Relaxed structures: C2/c Al2Ge2O7(110) on Pm-3m CsPbBr3(110)

2 cells of Al2Ge2O7(110) on 2 of CsPbBr3(110), with [1-10] along [1-11]; the film is strained by +3.2% and −4.2% in the plane and +0.5% along its normal. The learned potential PET-MAD placed the film on the substrate, for up to three pairs of terminations. DFT then relaxed up to 6 Å on each side of the interface, with the rest of the substrate held and the rest of the film rigid, and the same atoms of each slab alone.

The interface (32 Al, 30 Br, 10 Cs, 32 Ge, 112 O and 10 Pb atoms), relaxed in r2SCAN+rVV10:
226
Lattice="5.8804 8.3162 0 -5.8804 8.3162 0 0 0 53.76" pbc="T T F"
Br -2.944 7.054 6.555
Br 2.937 7.054 6.555
Pb -2.947 4.54 7.768
Pb 2.934 4.54 7.768
Br -0.004 4.296 8.165
Br -0.004 12.613 8.165
Cs -0.003 8.3 8.338
Cs -0.003 16.616 8.338
Br -2.949 10.199 9.761
Br 2.932 10.199 9.761
Br -2.936 5.786 10.31
Br 2.944 5.786 10.31
Br 0 0 12.038
Cs 0 4.158 12.038
Pb -2.94 8.316 12.038
Br 0 8.316 12.038
Pb 2.94 8.316 12.038
Cs 0 12.474 12.038
Br -2.94 6.237 14.117
Br 2.94 6.237 14.117
Br -2.94 10.395 14.117
Br 2.94 10.395 14.117
Cs 0 0 16.196
Pb -2.94 4.158 16.196
Br 0 4.158 16.196
Pb 2.94 4.158 16.196
Cs 0 8.316 16.196
Br 0 12.474 16.196
Br -2.94 6.237 18.275
Br 2.94 6.237 18.275
Br -2.94 10.395 18.275
Br 2.94 10.395 18.275
Br 0 0 20.354
Cs 0 4.158 20.354
Pb -2.94 8.316 20.354
Br 0 8.316 20.354
Pb 2.94 8.316 20.354
Cs 0 12.474 20.354
Br 2.944 5.51 21.935
Br -3.099 5.96 22.031
Br 3.129 10.358 22.46
Br -2.655 10.159 23.101
Cs -5.495 8.03 23.926
Pb -2.792 12.613 24.464
Br 0.022 12.881 24.604
Br 2.611 7.488 24.827
Br -0.382 3.272 24.853
Br -2.314 6.917 25.544
Cs -0.08 9.544 25.679
Pb -3.036 4.46 26.285
O 5.1 7.287 26.81
O -3.69 11.272 26.822
Ge 0.497 3.363 27.014
Ge 3.4 7.626 26.999
O 0.12 4.916 27.62
O 2.953 9.171 27.597
O -0.262 2.02 27.837
O 2.754 6.213 27.828
O -1.167 11.875 28.117
O -4.141 7.705 28.229
Al -2.753 11.265 28.286
Al 0.13 15.47 28.271
O -2.481 4.995 28.379
O 0.338 9.289 28.514
Al -0.893 5.672 28.884
Al 1.952 9.827 28.923
O 1.494 11.655 29.027
O -1.48 7.404 29.146
O 2.159 3.977 29.397
Ge 2.192 5.777 29.425
O 5.036 8.141 29.419
Ge -0.093 12.308 29.398
O -0.089 14.104 29.432
Ge -0.789 1.612 29.458
Ge -3.028 8.149 29.456
O -2.98 9.943 29.472
O 0.605 6.444 29.713
O 3.507 10.602 29.76
Al -2.867 4.062 29.851
Al 0.047 8.231 29.859
O -1.133 4.574 30.36
O 1.823 8.698 30.379
O 0.372 1.94 30.648
O 3.306 6.071 30.671
Al 1.857 2.787 30.757
Al 4.78 6.931 30.765
O -0.519 11.84 31.02
O -3.481 7.753 31.091
O 2.143 13.159 31.174
O -0.794 8.928 31.265
O 1.233 4.201 31.865
Ge -4.069 6.338 31.927
O 4.177 8.357 31.875
Ge -1.126 10.463 31.922
Ge -0.488 4.629 31.997
Ge 2.454 8.783 32.003
O -2.844 10.9 32.095
O 0.087 15.044 32.097
O -0.837 6.147 32.697
O 2.103 10.305 32.697
O -1.155 3.238 32.807
O 1.786 7.396 32.807
Al 2.393 4.017 33.234
Al 5.333 8.175 33.234
O -4.932 9.026 33.34
O -1.992 13.184 33.34
O -3.41 6.356 33.576
O -0.47 10.514 33.576
Al -1.7 6.936 34.001
Al 1.241 11.094 34.001
O -2.266 8.675 34.212
O 0.674 12.833 34.212
Ge -1.557 2.765 34.433
O 1.337 5.147 34.38
Ge 1.383 6.923 34.433
O 4.277 9.305 34.38
Ge -3.833 9.419 34.575
O -3.784 11.194 34.627
Ge -0.893 13.577 34.575
O -0.844 15.353 34.627
O -0.184 7.668 34.796
O 2.757 11.826 34.796
Al -3.689 5.249 35.006
Al -0.749 9.407 35.006
O -1.979 5.828 35.431
O 0.961 9.986 35.431
O -0.455 3.156 35.666
O 2.485 7.314 35.666
Al 1.04 4.008 35.773
Al 3.98 8.166 35.773
O -4.234 8.944 36.201
O -1.294 13.103 36.201
O -1.612 10.193 36.312
O 1.328 14.351 36.312
O 0.379 5.409 36.916
O 3.319 9.567 36.916
Ge -4.917 7.558 37.001
Ge -1.977 11.716 37.001
Ge -1.331 5.846 37.074
Ge 1.609 10.004 37.074
O 2.195 3.838 37.157
O 5.135 7.997 37.157
O -1.696 7.369 37.764
O 1.244 11.527 37.764
O -2.014 4.46 37.874
O 0.927 8.618 37.874
Al 1.534 5.239 38.301
Al 4.474 9.397 38.301
O 0.089 1.931 38.407
O 3.03 6.09 38.407
O -4.269 7.578 38.643
O -1.329 11.736 38.643
Al -2.558 8.158 39.068
Al 0.382 12.316 39.068
O -3.125 9.897 39.279
O -0.185 14.055 39.279
O 0.478 6.369 39.447
O 3.418 10.527 39.447
Ge -2.416 3.987 39.5
Ge 0.524 8.145 39.5
Ge 1.189 2.324 39.642
Ge 4.129 6.482 39.642
O 1.238 4.1 39.694
O 4.178 8.258 39.694
O -1.042 8.89 39.864
O 1.898 13.048 39.864
Al -4.548 6.47 40.073
Al -1.608 10.628 40.073
O -2.838 7.05 40.498
O 0.103 11.208 40.498
O -1.314 4.377 40.733
O 1.626 8.536 40.733
Al 0.181 5.23 40.84
Al 3.121 9.388 40.84
O 0.787 1.85 41.268
O 3.728 6.008 41.268
O -2.471 11.415 41.38
O 0.47 15.573 41.38
O -0.453 6.662 41.977
O 2.488 10.82 41.977
Ge 0.137 0.458 42.091
Ge 3.078 4.616 42.091
Ge -2.179 7.078 42.14
Ge 0.761 11.236 42.14
O 1.348 5.08 42.226
O 4.288 9.238 42.226
O -2.536 8.62 42.764
O 0.404 12.778 42.764
O -2.769 5.669 42.996
O 0.171 9.827 42.996
Al 0.75 6.515 43.304
Al 3.69 10.673 43.304
O -0.76 3.325 43.428
O 2.18 7.483 43.428
O -5.163 8.883 43.74
O -2.223 13.041 43.74
Al -3.35 9.247 44.213
Al -0.409 13.405 44.213
O -3.826 11.081 44.277
O -0.886 15.239 44.277
Ge 0.491 3.443 44.571
Ge -3.232 5.205 44.605
O -0.36 7.544 44.557
Ge 3.431 7.601 44.571
Ge -0.292 9.364 44.605
O 2.58 11.702 44.557
O 0.678 5.287 44.801
O 3.618 9.445 44.801
O -1.853 9.999 44.985
O 1.087 14.157 44.985
Al -5.208 7.62 45.18
Al -2.268 11.778 45.18
O -3.581 8.097 45.477
O -0.64 12.255 45.477
Al -0.652 6.335 45.834
Al 2.289 10.493 45.834
O -2.083 5.451 45.853
O 0.858 9.609 45.853
O -0.063 2.892 46.142
O 2.877 7.05 46.142
Ge 1.87 5.67 46.441
Ge 4.81 9.828 46.441
O 2.598 4.155 46.513
O 5.538 8.313 46.513
O 0.428 6.224 47.197
O 3.368 10.382 47.197

The strained slab of C2/c Al2Ge2O7(110) alone (32 Al, 32 Ge and 112 O atoms), relaxed in r2SCAN+rVV10:
176
Lattice="5.8804 8.3162 0 -5.8804 8.3162 0 0 0 33.6" pbc="T T F"
O 1.985 3.067 6.647
O 4.921 7.226 6.647
O -0.255 5.085 7.393
O 2.684 9.246 7.392
Ge 0.586 3.613 7.48
Ge 3.522 7.773 7.479
O -0.415 2.225 7.795
O 2.522 6.385 7.794
O -4.295 7.923 7.923
O -1.355 12.086 7.925
Al -2.785 11.169 7.988
Al 0.152 15.328 7.986
O -1.294 7.804 8.658
O 1.645 11.965 8.661
O -2.744 5.882 8.812
Al -0.961 5.958 8.771
O 0.194 10.043 8.813
Al 1.976 10.119 8.771
O 1.787 3.965 9.057
Ge -3.023 7.827 9.087
O 4.728 8.123 9.056
Ge -0.084 11.997 9.09
O -3.042 9.945 9.237
O -0.1 14.102 9.237
Ge -0.896 1.625 9.372
Ge 2.043 5.783 9.372
Al -2.911 4.326 9.716
O 0.512 6.574 9.665
Al 0.028 8.485 9.714
O 3.453 10.733 9.663
O -1.083 4.565 10.076
O 1.856 8.724 10.074
O 0.339 1.738 10.512
O 3.28 5.895 10.511
Al -4.038 10.913 10.511
Al -1.099 15.074 10.511
O -3.439 7.692 10.794
O -0.501 11.853 10.796
O -0.784 8.891 11.194
O 2.156 13.049 11.195
O 1.222 4.146 11.595
O 4.161 8.304 11.596
Ge -4.076 6.327 11.698
Ge 2.448 8.781 11.749
Ge -1.136 10.485 11.698
Ge -0.49 4.623 11.75
O -2.856 10.892 11.857
O 0.085 15.052 11.856
O -0.84 6.144 12.45
O 2.1 10.302 12.45
O -1.158 3.236 12.561
O 1.782 7.394 12.561
Al 2.389 4.014 12.987
Al 5.33 8.172 12.987
O -4.935 9.023 13.094
O -1.995 13.181 13.094
O -3.413 6.353 13.33
O -0.473 10.511 13.33
Al -1.703 6.933 13.755
Al 1.238 11.091 13.755
O -2.269 8.672 13.965
O 0.671 12.83 13.965
O 1.334 5.144 14.134
O 4.274 9.303 14.134
Ge -1.561 2.762 14.187
Ge 1.38 6.92 14.187
Ge -3.836 9.416 14.329
Ge -0.896 13.574 14.329
O -3.787 11.192 14.381
O -0.847 15.35 14.381
O -0.187 7.665 14.55
O 2.753 11.823 14.55
Al -3.693 5.246 14.76
Al -0.752 9.404 14.76
O -1.982 5.826 15.185
O 0.958 9.984 15.185
O -0.458 3.153 15.42
O 2.482 7.311 15.42
Al 1.037 4.005 15.526
Al 3.977 8.164 15.526
O -4.237 8.942 15.954
O -1.297 13.1 15.954
O -1.615 10.19 16.066
O 1.325 14.348 16.066
O 0.376 5.406 16.67
O 3.316 9.564 16.67
Ge -1.334 5.844 16.828
Ge -4.92 7.555 16.755
Ge 1.606 10.002 16.828
Ge -1.98 11.713 16.755
O 2.192 3.836 16.911
O 5.132 7.994 16.911
O -1.699 7.366 17.517
O 1.241 11.524 17.517
O -2.017 4.457 17.628
O 0.924 8.616 17.628
Al 1.531 5.236 18.055
Al 4.471 9.394 18.055
O 0.086 1.929 18.161
O 3.026 6.087 18.161
O -4.272 7.575 18.397
O -1.332 11.733 18.397
Al -2.562 8.155 18.822
Al 0.379 12.313 18.822
O -3.128 9.894 19.033
O -0.188 14.052 19.033
O 0.475 6.366 19.201
O 3.415 10.524 19.201
Ge -2.419 3.984 19.254
Ge 0.521 8.142 19.254
Ge 1.186 2.321 19.396
O 1.234 4.097 19.448
Ge 4.126 6.479 19.396
O 4.175 8.255 19.448
O -1.045 8.887 19.617
O 1.895 13.045 19.617
Al -4.551 6.468 19.827
Al -1.611 10.626 19.827
O -2.841 7.047 20.252
O 0.099 11.205 20.252
O -1.317 4.375 20.487
O 1.623 8.533 20.487
Al 0.178 5.227 20.593
Al 3.118 9.385 20.593
O 0.784 1.847 21.022
O 3.724 6.005 21.022
O -2.474 11.412 21.133
O 0.466 15.57 21.133
O -0.456 6.659 21.731
O 2.485 10.817 21.731
Ge 0.134 0.455 21.844
Ge 3.075 4.613 21.844
Ge -2.182 7.075 21.894
Ge 0.758 11.233 21.894
O 1.345 5.077 21.98
O 4.285 9.235 21.98
O -2.539 8.617 22.518
O 0.401 12.775 22.518
O -2.772 5.666 22.75
O 0.168 9.824 22.75
Al 0.747 6.512 23.058
Al 3.687 10.67 23.058
O -0.763 3.322 23.182
O 2.177 7.48 23.182
O -5.166 8.88 23.494
O -2.226 13.038 23.494
Al -3.353 9.244 23.967
O -3.829 11.078 24.03
Al -0.412 13.402 23.967
O -0.889 15.237 24.03
Ge 0.488 3.44 24.325
O -0.363 7.542 24.311
Ge 3.428 7.598 24.325
O 2.577 11.7 24.311
Ge -3.235 5.203 24.359
Ge -0.295 9.361 24.359
O 0.674 5.285 24.555
O 3.615 9.443 24.555
O -1.856 9.996 24.738
O 1.084 14.155 24.738
Al -5.211 7.617 24.933
Al -2.271 11.775 24.933
O -3.584 8.094 25.231
O -0.644 12.253 25.231
O -2.086 5.448 25.607
Al -0.655 6.332 25.588
O 0.855 9.606 25.607
Al 2.286 10.49 25.588
O -0.066 2.889 25.895
O 2.874 7.047 25.895
Ge 1.867 5.667 26.194
Ge 4.807 9.825 26.194
O 2.594 4.152 26.267
O 5.535 8.31 26.267
O 0.425 6.221 26.951
O 3.365 10.379 26.951
